Relaxed surfaces of Sm2CaSnC (P4/mmm)

Miller indices refer to the conventional cell with roughly a = 5.0 Å, c = 5.0 Å. A slab's termination, or an adsorbate's site, needn't be the most stable one. Unless it was free, the lattice is the bulk crystal's, which may come from another functional.

A (001) slab (2 C, 2 Ca, 4 Sm and 2 Sn atoms), relaxed in RPBE with the first 5 atoms held:
10
Lattice="5.0784 0 0 0 5.0784 0 0 0 23.0045" pbc="T T F"
Sm 2.539 0 10.245
Sm 0 2.539 10.245
C 2.539 2.539 10.245
Sn 0 0 12.76
Ca 2.539 2.539 12.76
Ca 2.539 2.539 7.703
Sn 0 0 8.124
Sm 2.539 0 15.211
Sm 0 2.539 15.211
C 2.539 2.539 15.235

A (001) slab (2 C, 2 Ca, 4 Sm and 2 Sn atoms), relaxed in RPBE with the first 5 atoms held:
10
Lattice="5.0784 0 0 0 5.0784 0 0 0 23.0045" pbc="T T F"
Sm 2.539 0 6.543
Sm 0 2.539 6.543
C 2.539 2.539 6.52
Sn 0 0 8.995
Ca 2.539 2.539 8.995
Sm 2.539 0 11.585
Sm 0 2.539 11.585
C 2.539 2.539 11.58
Sn 0 0 13.696
Ca 2.539 2.539 14.119

A (001) slab with N added as an adsorbate (2 C, 2 Ca, 1 N, 4 Sm and 2 Sn atoms), relaxed in RPBE with the first 5 atoms held:
11
Lattice="5.0784 0 0 0 5.0784 0 0 0 23.0045" pbc="T T F"
Ca 2.539 2.539 6.453
Sn 0 0 6.874
Sm 2.539 0 8.995
Sm 0 2.539 8.995
C 2.539 2.539 8.995
Ca 2.544 2.535 11.489
Sn 5.066 0.013 11.794
Sm 0.038 2.548 14.016
Sm 2.53 5.04 14.016
C 2.516 2.563 14.57
N 3.308 1.77 15.247

A (001) slab with N added as an adsorbate (2 C, 2 Ca, 1 N, 4 Sm and 2 Sn atoms), relaxed in RPBE with the first 5 atoms held:
11
Lattice="5.0784 0 0 0 5.0784 0 0 0 23.0045" pbc="T T F"
Ca 2.539 2.539 6.453
Sn 0 0 6.874
Sm 2.539 0 8.995
Sm 0 2.539 8.995
C 2.539 2.539 8.995
Ca 2.539 2.54 11.51
Sn 0 0.001 11.611
N 0 0.001 13.934
Sm 2.539 0 14.025
Sm 0 2.54 14.026
C 2.539 2.54 14.011

A (001) slab with N added as an adsorbate (2 C, 2 Ca, 1 N, 4 Sm and 2 Sn atoms), relaxed in RPBE with the first 5 atoms held:
11
Lattice="5.0784 0 0 0 5.0784 0 0 0 23.0045" pbc="T T F"
Ca 2.539 2.539 6.453
Sn 0 0 6.874
Sm 2.539 0 8.995
Sm 0 2.539 8.995
C 2.539 2.539 8.995
Ca 2.539 2.552 11.493
Sn 0 5.066 11.827
Sm 2.539 5.032 13.86
Sm 0 2.451 14.291
C 2.539 2.786 14.529
N 2.539 1.726 15.269

A (001) slab (2 C, 2 Ca, 4 Sm and 2 Sn atoms), relaxed in RPBE with the first 5 atoms held:
10
Lattice="5.0784 0 0 0 5.0784 0 0 0 23.0045" pbc="T T F"
Ca 2.539 2.539 6.453
Sn 0 0 6.874
Sm 2.539 0 8.995
Sm 0 2.539 8.995
C 2.539 2.539 8.995
Ca 2.539 2.539 11.549
Sn 0 5.075 11.785
Sm 2.539 0 14.042
Sm 0 2.534 14.046
C 2.539 2.528 14.083
